Relaxed structures from a DFT study of the Frank partial of vacancy type in ZnSe (F-43m)

They can include metastable forms and reference structures, such as a clean host or a free molecule. Learned potentials proposed many of the starting structures, and made any amorphous part.

A clean dipole's atoms and cell (156 Se and 156 Zn atoms), relaxed in r2SCAN:
312
Lattice="22.1128 -21.1837 -1.9009 19.7683 21.1837 1.8062 0 0 8.0139" pbc="T T T"
Zn 27.493 -1.173 -0.152
Se 30.068 -4.725 -0.067
Zn 25.344 -4.452 -0.058
Se 18.547 -2.049 -0.126
Se 25.245 -2.033 -0.116
Zn 20.809 -1.215 -0.118
Se 25.405 -11.72 0.034
Zn 27.687 -10.746 0.003
Se 20.75 -8.562 0.035
Se 27.753 -8.285 -0.02
Zn 23.065 -7.747 0.001
Se 34.535 -7.31 -0.004
Zn 29.987 -7.186 -0.03
Se 23.058 -5.308 -0.044
Se 16.166 -5.214 0.045
Zn 18.49 -4.477 -0.019
Se 36.807 -3.786 0.012
Zn 32.168 -3.317 0.024
Zn 39.133 -2.906 0.011
Se 39.118 -0.429 0.006
Zn 36.79 0.406 0.026
Zn 22.962 -17.509 0.135
Se 23.022 -15.049 0.099
Zn 18.324 -14.229 0.13
Zn 25.349 -14.185 0.064
Se 18.377 -11.771 0.11
Zn 20.719 -11.008 0.07
Zn 16.129 -7.631 0.091
Se 32.204 -0.744 0.073
Se 4.281 -0.414 0.135
Zn 1.959 0.406 0.099
Se 20.609 -18.324 0.156
Se 15.959 -14.935 0.156
Zn 13.743 -10.573 0.169
Se 13.727 -8.124 0.205
Zn 9.037 -6.595 0.184
Zn 4.359 -2.898 0.152
Se 9.024 -4.08 0.261
Zn 11.473 -3.881 0.487
Se 10.956 0.08 1.065
Zn 12.825 1.631 1.509
Zn 30.394 0.072 1.584
Se 17.399 1.22 1.774
Zn 19.641 2.077 1.83
Se 12.487 4.004 1.835
Zn 28.683 4.923 1.849
Se 26.548 -5.153 1.947
Zn 28.804 -4.179 1.93
Se 21.883 -2.066 1.889
Se 15.226 -2.012 1.852
Se 28.733 -1.768 1.857
Zn 17.487 -1.201 1.872
Zn 24.147 -1.225 1.887
Se 24.017 1.201 1.851
Zn 26.273 2.004 1.894
Se 33.267 2.989 1.949
Zn 7.828 3.987 1.937
Se 26.308 4.418 1.872
Se 19.463 4.506 1.864
Zn 14.749 5.05 1.854
Zn 21.757 5.317 1.869
Se 7.894 6.483 1.917
Se 28.727 7.343 1.878
Se 14.731 7.502 1.869
Zn 10.085 7.697 1.869
Se 21.72 7.753 1.88
Zn 17.019 8.453 1.876
Zn 24.054 8.496 1.886
Se 10.179 10.174 1.88
Se 17.039 10.91 1.889
Se 24.054 10.936 1.903
Zn 12.369 11.38 1.885
Zn 26.431 11.562 1.916
Zn 19.36 11.773 1.895
Se 26.417 14.027 1.94
Se 19.39 14.23 1.907
Zn 14.682 14.91 1.901
Zn 21.735 15.035 1.918
Se 21.765 17.495 1.927
Zn 28.811 -13.958 2.022
Se 28.88 -11.479 2.006
Zn 24.214 -10.959 2.038
Zn 31.092 -10.329 1.984
Se 24.25 -8.508 2.005
Se 31.187 -7.856 1.975
Zn 19.604 -7.74 2.039
Zn 26.538 -7.591 1.982
Zn 33.337 -6.576 2.002
Se 19.613 -5.306 1.985
Zn 21.916 -4.501 1.957
Se 33.365 -4.056 2.025
Zn 35.613 -2.983 2.016
Se 35.616 -0.464 2.039
Zn 33.307 0.398 2.047
Zn 40.314 0.392 2.005
Se 5.564 2.932 2.007
Zn 35.638 3.755 1.972
Zn 31.166 7.662 1.951
Se 31.107 10.15 1.957
Se 24.154 -18.307 2.138
Se 19.492 -15.054 2.133
Se 26.537 -14.966 2.068
Zn 21.838 -14.258 2.103
Se 21.892 -11.803 2.073
Zn 17.246 -10.906 2.115
Se 17.265 -8.47 2.092
Zn 15.034 -4.399 2.052
Se 0.767 -0.414 2.104
Se 7.756 -0.425 2.143
Zn 5.462 0.424 2.14
Zn 19.418 -17.514 2.159
Zn 14.876 -13.958 2.161
Se 14.867 -11.496 2.167
Se 10.159 -7.582 2.182
Zn 12.589 -7.226 2.22
Se 5.555 -3.748 2.166
Zn 7.945 -3.013 2.247
Se 12.631 -4.79 2.391
Zn 29.603 1.789 2.962
Se 14.11 1.178 3.555
Se 11.83 -1.644 3.706
Se 20.705 1.22 3.838
Zn 16.326 2.048 3.773
Se 29.813 4.022 3.839
Se 30.067 -4.723 3.94
Zn 25.344 -4.451 3.949
Se 18.547 -2.049 3.881
Se 25.247 -2.032 3.891
Zn 14.185 -1.191 3.854
Zn 20.809 -1.215 3.889
Zn 27.496 -1.173 3.854
Se 27.383 1.232 3.887
Zn 22.959 2.058 3.853
Se 9.034 3.221 3.933
Zn 32.255 4.134 3.936
Se 16.019 4.44 3.857
Zn 11.201 4.525 3.852
Se 22.885 4.488 3.871
Zn 25.193 5.243 3.875
Zn 18.305 5.304 3.868
Se 11.284 7.016 3.868
Se 18.238 7.735 3.879
Se 25.199 7.666 3.889
Zn 13.501 8.173 3.874
Zn 27.584 8.217 3.883
Zn 20.555 8.556 3.885
Se 13.565 10.653 3.888
Se 27.566 10.663 3.919
Se 20.554 11 3.898
Zn 15.837 11.66 3.893
Zn 22.898 11.774 3.907
Se 15.875 14.133 3.904
Se 22.922 14.228 3.922
Zn 18.195 15.013 3.91
Zn 25.292 14.954 3.944
Se 18.216 17.477 3.917
Zn 20.565 18.3 3.926
Se 25.405 -11.72 4.041
Zn 27.687 -10.746 4.01
Se 20.75 -8.561 4.042
Se 27.753 -8.284 3.987
Zn 23.066 -7.746 4.008
Se 34.536 -7.312 4.003
Zn 29.987 -7.185 3.977
Se 23.058 -5.308 3.963
Zn 18.49 -4.477 3.988
Se 36.807 -3.786 4.019
Zn 32.165 -3.31 4.031
Zn 39.133 -2.906 4.018
Se 39.119 -0.429 4.013
Zn 36.791 0.406 4.033
Zn 8.849 0.671 4.034
Se 36.82 2.892 3.979
Zn 4.378 3.739 4.01
Se 32.272 6.659 3.958
Zn 29.979 11.115 3.959
Zn 22.962 -17.509 4.142
Se 23.022 -15.049 4.106
Zn 18.324 -14.229 4.137
Zn 25.349 -14.185 4.072
Se 18.377 -11.771 4.117
Zn 20.719 -11.008 4.077
Zn 16.128 -7.632 4.098
Se 16.166 -5.214 4.052
Se 32.191 -0.735 4.079
Se 4.281 -0.414 4.142
Zn 1.958 0.406 4.106
Se 20.609 -18.324 4.163
Se 15.959 -14.935 4.163
Zn 13.743 -10.573 4.176
Se 13.727 -8.125 4.212
Zn 9.037 -6.595 4.191
Zn 4.359 -2.898 4.159
Se 9.024 -4.08 4.268
Zn 11.473 -3.881 4.494
Se 10.956 0.079 5.072
Zn 12.825 1.631 5.516
Zn 30.394 0.073 5.618
Se 17.399 1.22 5.782
Zn 19.641 2.077 5.838
Se 12.487 4.004 5.842
Zn 28.803 -4.179 5.938
Se 21.883 -2.066 5.896
Se 15.226 -2.012 5.859
Se 28.731 -1.768 5.865
Zn 17.487 -1.201 5.88
Zn 24.147 -1.225 5.893
Se 24.019 1.201 5.857
Zn 26.275 2.004 5.896
Zn 7.828 3.987 5.944
Se 26.308 4.418 5.878
Se 19.463 4.506 5.871
Zn 28.683 4.919 5.853
Zn 14.749 5.05 5.861
Zn 21.757 5.317 5.876
Se 7.894 6.483 5.924
Se 28.727 7.341 5.884
Se 14.731 7.502 5.876
Zn 10.085 7.697 5.876
Se 21.72 7.753 5.888
Zn 17.019 8.453 5.883
Zn 24.054 8.496 5.894
Se 10.179 10.174 5.887
Se 17.039 10.91 5.896
Se 24.054 10.936 5.91
Zn 12.369 11.379 5.892
Zn 26.431 11.562 5.923
Zn 19.36 11.773 5.902
Se 26.417 14.027 5.947
Se 19.39 14.23 5.913
Zn 14.683 14.91 5.908
Zn 21.735 15.035 5.925
Se 21.765 17.495 5.934
Zn 28.811 -13.958 6.029
Se 28.88 -11.479 6.013
Zn 24.214 -10.959 6.045
Zn 31.092 -10.329 5.99
Se 24.25 -8.508 6.012
Se 31.187 -7.856 5.981
Zn 19.604 -7.74 6.046
Zn 26.538 -7.591 5.99
Zn 33.337 -6.575 6.007
Se 19.613 -5.306 5.992
Se 26.548 -5.153 5.954
Zn 21.916 -4.501 5.964
Se 33.365 -4.055 6.028
Zn 35.613 -2.983 6.022
Se 35.615 -0.464 6.044
Zn 40.314 0.392 6.013
Se 5.564 2.932 6.014
Se 33.267 2.99 5.956
Zn 35.638 3.755 5.979
Zn 31.165 7.661 5.958
Se 31.107 10.149 5.964
Se 24.154 -18.307 6.146
Se 19.492 -15.054 6.14
Se 26.537 -14.966 6.075
Zn 21.838 -14.258 6.11
Se 21.892 -11.803 6.08
Zn 17.246 -10.906 6.122
Se 17.265 -8.47 6.099
Zn 15.034 -4.399 6.059
Se 0.767 -0.414 6.111
Se 7.756 -0.425 6.15
Zn 5.462 0.424 6.147
Zn 33.306 0.398 6.051
Zn 19.418 -17.514 6.166
Zn 14.876 -13.958 6.168
Se 14.867 -11.496 6.174
Se 10.159 -7.583 6.189
Zn 12.589 -7.226 6.227
Se 5.555 -3.748 6.173
Zn 7.945 -3.013 6.254
Se 12.631 -4.791 6.398
Zn 29.604 1.785 7.003
Se 14.11 1.178 7.562
Se 11.83 -1.644 7.713
Se 20.707 1.22 7.845
Zn 16.326 2.048 7.78
Se 29.811 4.029 7.848
Zn 14.185 -1.191 7.861
Se 27.373 1.232 7.895
Zn 22.962 2.057 7.859
Se 9.034 3.221 7.94
Zn 32.254 4.134 7.943
Se 16.018 4.441 7.864
Zn 11.201 4.525 7.859
Se 22.886 4.488 7.878
Zn 25.194 5.242 7.882
Zn 18.304 5.304 7.875
Se 11.284 7.016 7.875
Se 18.238 7.735 7.886
Se 25.199 7.665 7.896
Zn 13.501 8.173 7.881
Zn 27.584 8.216 7.889
Zn 20.555 8.556 7.892
Se 13.565 10.652 7.895
Se 27.567 10.662 7.925
Se 20.554 11.001 7.905
Zn 15.838 11.66 7.9
Zn 22.898 11.774 7.914
Se 15.875 14.133 7.911
Se 22.922 14.228 7.929
Zn 18.195 15.013 7.917
Se 18.216 17.477 7.924
Zn 20.565 18.3 7.933
Zn 8.849 0.671 8.041
Se 36.82 2.892 7.986
Zn 4.378 3.739 8.017
Se 32.273 6.659 7.965
Zn 29.979 11.114 7.966
Zn 25.292 14.954 7.951

The stacking fault alone (6 Se and 6 Zn atoms), relaxed in r2SCAN:
12
Lattice="3.4701 0 2.0035 -1.1567 19.6535 2.0035 0 0 4.007" pbc="T T T"
Zn 1.735 6.963 2.003
Zn -0.579 13.506 2.003
Se -0.579 15.96 2.003
Zn 0.578 0.414 4.007
Se 0.578 2.873 4.007
Zn 2.892 3.692 4.007
Se 2.892 6.146 4.007
Zn 0.578 10.235 4.007
Se 0.578 12.689 4.007
Se 1.735 9.417 6.01
Zn 1.735 16.783 6.01
Se 1.735 19.243 6.01

A clean dipole's atoms and cell (154 Se and 154 Zn atoms), relaxed in r2SCAN:
308
Lattice="20.923 -21.3539 -2.0586 20.3715 21.3539 2.0348 0 0 8.0139" pbc="T T T"
Se 18.855 -18.367 -0.051
Zn 12.245 -10.419 -0.053
Se 12.282 -7.993 -0.073
Zn 14.651 -7.411 -0.063
Se 32.837 -7.2 -0.053
Zn 35.072 -6.059 -0.07
Se 14.711 -4.988 -0.08
Zn 10.158 -3.583 -0.072
Se 35.102 -3.517 -0.082
Zn 21.26 -17.644 -0.049
Se 21.387 -15.184 -0.044
Se 14.419 -14.701 -0.046
Zn 23.769 -14.455 -0.039
Zn 16.804 -14.083 -0.044
Se 23.803 -11.98 -0.035
Se 16.845 -11.645 -0.041
Zn 26.147 -11.216 -0.025
Zn 19.206 -10.975 -0.04
Se 26.123 -8.708 -0.019
Se 19.22 -8.528 -0.035
Zn 21.548 -7.81 -0.032
Zn 28.316 -7.653 0.016
Zn 7.712 -6.667 -0.023
Se 21.574 -5.358 -0.019
Se 28.483 -5.195 -0.036
Zn 23.875 -4.605 -0.015
Zn 17.042 -4.321 -0.039
Se 7.782 -4.229 -0.004
Zn 3.274 -3.001 -0.016
Zn 37.514 -2.746 -0.044
Se 23.919 -2.156 -0.008
Se 17.128 -1.887 -0.046
Zn 26.193 -1.387 -0.01
Zn 19.431 -1.149 -0.016
Se 3.458 -0.535 -0.024
Se 37.69 -0.26 -0.027
Zn 30.352 -3.618 0.077
Zn 8.289 -0.089 0.073
Zn 12.457 -0.909 0.176
Se 12.694 1.469 0.838
Zn 29.443 -1.55 1.1
Zn 29.537 -10.78 1.895
Zn 11.17 -7.06 1.923
Zn 31.561 -6.761 1.927
Se 11.215 -4.65 1.913
Zn 27.234 -4.558 1.94
Se 31.808 -4.073 1.942
Se 22.385 -18.502 1.957
Zn 17.759 -17.47 1.951
Se 24.921 -15.287 1.961
Se 17.884 -15.017 1.957
Zn 27.318 -14.531 1.973
Zn 20.264 -14.321 1.96
Se 27.342 -11.988 1.959
Se 20.315 -11.864 1.964
Se 13.358 -11.339 1.953
Zn 22.668 -11.147 1.973
Zn 15.732 -10.728 1.957
Se 22.655 -8.682 1.973
Se 15.758 -8.293 1.957
Se 29.583 -8.201 1.973
Zn 24.96 -7.92 1.977
Se 8.79 -7.63 1.977
Zn 18.106 -7.634 1.965
Se 24.999 -5.457 1.986
Se 18.149 -5.193 1.972
Zn 20.465 -4.471 1.982
Zn 13.599 -4.218 1.959
Se 4.363 -3.91 1.988
Zn 6.762 -3.221 2.001
Zn 33.998 -2.782 1.971
Se 27.3 -2.147 2.033
Se 20.53 -2.023 1.994
Se 13.75 -1.826 2.02
Zn 22.831 -1.276 2.002
Zn 16.035 -1.062 1.978
Se 6.94 -0.761 2.028
Se 34.129 -0.138 1.971
Zn 4.715 0.226 1.982
Zn 38.964 0.529 1.974
Se 29.907 0.653 2.024
Se 22.938 1.165 2.007
Zn 32.21 1.282 1.974
Se 16.227 1.363 2.01
Zn 25.245 1.91 1.993
Zn 18.495 2.166 2.008
Se 4.987 2.7 2.014
Zn 7.413 3.404 2.037
Se 32.32 3.665 1.999
Zn 34.722 4.227 1.988
Se 25.34 4.33 2.011
Se 11.352 4.534 2.034
Se 18.473 4.604 2.016
Zn 27.689 4.935 2.024
Zn 13.681 5.388 2.024
Zn 20.779 5.351 2.013
Se 7.511 5.919 2.031
Zn 9.908 6.643 2.031
Se 27.804 7.356 2.013
Se 14.022 7.835 2.022
Se 20.889 7.794 2.015
Zn 30.173 7.946 2.002
Zn 23.212 8.513 2.014
Zn 16.282 8.689 2.021
Se 9.884 10.058 2.029
Se 30.233 10.372 2.002
Se 23.288 10.954 2.014
Se 16.382 11.177 2.022
Zn 11.754 11.563 2.041
Zn 25.644 11.613 2.009
Zn 18.7 11.957 2.017
Se 25.707 14.056 2.01
Se 18.768 14.432 2.023
Zn 21.131 15.169 2.019
Se 21.25 17.63 2.022
Se 12.729 1.489 3.278
Se 10.246 -1.302 3.377
Se 12.28 -7.99 3.935
Zn 28.312 -7.676 3.937
Zn 10.15 -3.613 3.938
Zn 15.002 2.267 3.918
Se 18.849 -18.365 3.957
Zn 21.254 -17.643 3.958
Se 21.39 -15.183 3.963
Se 14.423 -14.703 3.96
Zn 23.776 -14.455 3.967
Zn 16.806 -14.081 3.959
Se 23.82 -11.981 3.971
Se 16.844 -11.643 3.957
Zn 26.177 -11.226 3.971
Zn 19.204 -10.972 3.966
Zn 12.245 -10.416 3.956
Se 26.121 -8.721 3.972
Se 19.222 -8.525 3.967
Zn 21.55 -7.806 3.978
Zn 14.65 -7.414 3.978
Se 32.784 -7.171 3.977
Zn 7.705 -6.677 3.986
Zn 35.044 -6.071 3.996
Se 21.581 -5.352 3.98
Se 28.408 -5.21 3.998
Se 14.71 -4.992 4.001
Zn 23.883 -4.596 3.987
Zn 17.041 -4.324 3.984
Zn 30.585 -4.266 3.969
Se 7.771 -4.242 4.001
Se 35.123 -3.526 4
Zn 3.273 -3.001 3.993
Zn 37.53 -2.745 3.973
Se 23.942 -2.148 4.004
Se 17.127 -1.89 4.006
Zn 26.206 -1.324 4.032
Zn 19.428 -1.147 4.003
Zn 12.511 -0.903 3.966
Se 3.458 -0.535 3.995
Se 37.687 -0.259 3.974
Zn 1.196 0.391 4.001
Zn 35.46 0.74 3.955
Se 26.375 1.078 4.013
Se 19.523 1.294 4.047
Zn 28.728 1.582 4.023
Zn 21.831 2.035 4.029
Se 8.525 2.452 4.043
Zn 10.879 3.226 3.983
Se 35.724 3.198 3.984
Zn 3.877 3.588 4.021
Se 28.831 4.006 4.016
Se 21.895 4.475 4.022
Zn 31.174 4.613 4
Se 14.992 4.675 3.988
Zn 24.211 5.196 4.019
Zn 17.293 5.448 4.004
Se 31.301 7.024 4.002
Se 24.327 7.626 4.017
Zn 33.691 7.584 3.994
Se 17.453 7.894 4.017
Zn 26.678 8.263 4.014
Zn 12.829 8.518 4.035
Zn 19.759 8.652 4.019
Se 26.747 10.694 4.013
Se 13.011 11.003 4.032
Se 19.838 11.111 4.018
Zn 29.118 11.294 4.008
Zn 22.175 11.84 4.017
Zn 15.244 11.987 4.032
Se 22.253 14.295 4.019
Se 15.26 14.502 4.026
Zn 24.623 14.99 4.016
Zn 17.622 15.277 4.024
Se 17.723 17.757 4.021
Zn 20.127 18.498 4.024
Se 20.309 20.965 4.031
Zn 8.297 -0.085 4.083
Se 10.919 7.102 4.131
Zn 11.187 -7.042 5.934
Se 11.223 -4.627 5.927
Se 31.549 -3.285 5.899
Zn 33.951 -2.593 5.949
Se 22.384 -18.505 5.959
Zn 17.759 -17.466 5.963
Se 24.914 -15.295 5.974
Se 17.884 -15.012 5.964
Zn 27.31 -14.549 5.981
Zn 20.265 -14.317 5.966
Se 27.314 -12.014 5.994
Se 20.318 -11.859 5.969
Se 13.359 -11.341 5.959
Zn 22.672 -11.14 5.971
Zn 15.737 -10.751 5.965
Se 22.67 -8.674 5.979
Se 15.773 -8.322 5.965
Se 29.407 -8.322 5.988
Zn 24.985 -7.913 5.983
Se 8.802 -7.619 5.984
Zn 18.114 -7.645 5.973
Zn 31.547 -7.338 5.99
Se 24.997 -5.448 5.992
Se 18.163 -5.208 5.979
Zn 20.475 -4.48 5.987
Zn 27.217 -4.522 6.026
Zn 13.565 -4.014 5.964
Se 4.361 -3.914 5.995
Zn 6.76 -3.226 6.006
Se 27.383 -2.119 5.998
Se 20.537 -2.035 5.998
Se 13.637 -1.571 6.033
Zn 22.828 -1.281 6.002
Zn 15.981 -1.006 5.983
Se 6.944 -0.766 6.032
Se 34.167 -0.046 5.983
Zn 4.732 0.248 5.988
Zn 38.955 0.533 5.981
Se 29.922 0.676 6.037
Se 22.969 1.158 6.017
Zn 32.211 1.32 6.01
Se 15.975 1.434 6.024
Zn 25.267 1.914 6.038
Zn 18.311 2.163 6.019
Se 5.028 2.73 6.019
Zn 7.477 3.466 6.041
Se 12.039 3.515 6.047
Se 32.324 3.696 6.006
Zn 34.732 4.221 5.994
Se 25.347 4.333 6.022
Se 18.422 4.604 6.025
Zn 27.695 4.937 6.009
Zn 13.735 5.296 6.034
Zn 20.744 5.335 6.022
Se 7.553 6.032 6.036
Se 27.807 7.358 6.013
Zn 9.637 7.551 6.034
Se 14.037 7.772 6.034
Se 20.877 7.782 6.023
Zn 30.176 7.944 6.008
Zn 23.202 8.505 6.02
Zn 16.279 8.663 6.025
Se 9.711 10.148 6.036
Se 30.234 10.371 6.01
Se 23.282 10.947 6.021
Se 16.393 11.159 6.023
Zn 11.76 11.498 6.018
Zn 25.638 11.607 6.018
Zn 18.705 11.952 6.024
Se 25.701 14.049 6.019
Se 18.771 14.429 6.019
Zn 21.133 15.169 6.021
Se 21.248 17.63 6.027
Zn 29.5 -10.845 6.061
Zn 29.719 -1.672 6.635
Se 10.262 -1.261 7.376
Se 10.913 7.109 7.944
Zn 1.195 0.39 8.005
Zn 35.465 0.739 8.008
Se 26.408 1.043 8.026
Se 19.524 1.293 7.983
Zn 28.759 1.659 8.038
Zn 21.829 2.036 8.003
Se 35.725 3.199 8.003
Zn 3.875 3.582 8.019
Se 28.826 4.057 8.024
Se 21.898 4.476 8.019
Zn 31.182 4.619 8.016
Zn 24.214 5.205 8.021
Zn 17.286 5.442 8.046
Se 31.304 7.03 8.013
Se 24.329 7.632 8.023
Zn 33.693 7.584 7.998
Se 17.449 7.891 8.035
Zn 26.684 8.26 8.02
Zn 12.824 8.525 8.029
Zn 19.755 8.65 8.027
Se 26.753 10.694 8.02
Se 12.996 11.011 8.03
Se 19.836 11.109 8.029
Zn 29.123 11.303 8.014
Zn 22.172 11.839 8.025
Zn 15.243 11.963 8.02
Se 22.247 14.294 8.027
Se 15.306 14.474 8.024
Zn 24.618 14.987 8.023
Zn 17.652 15.277 8.026
Se 17.738 17.756 8.033
Zn 20.135 18.501 8.032
Se 20.302 20.968 8.036
Zn 14.967 2.25 8.133
Se 8.517 2.452 8.052
Zn 10.871 3.219 8.107
Se 14.985 4.661 8.075
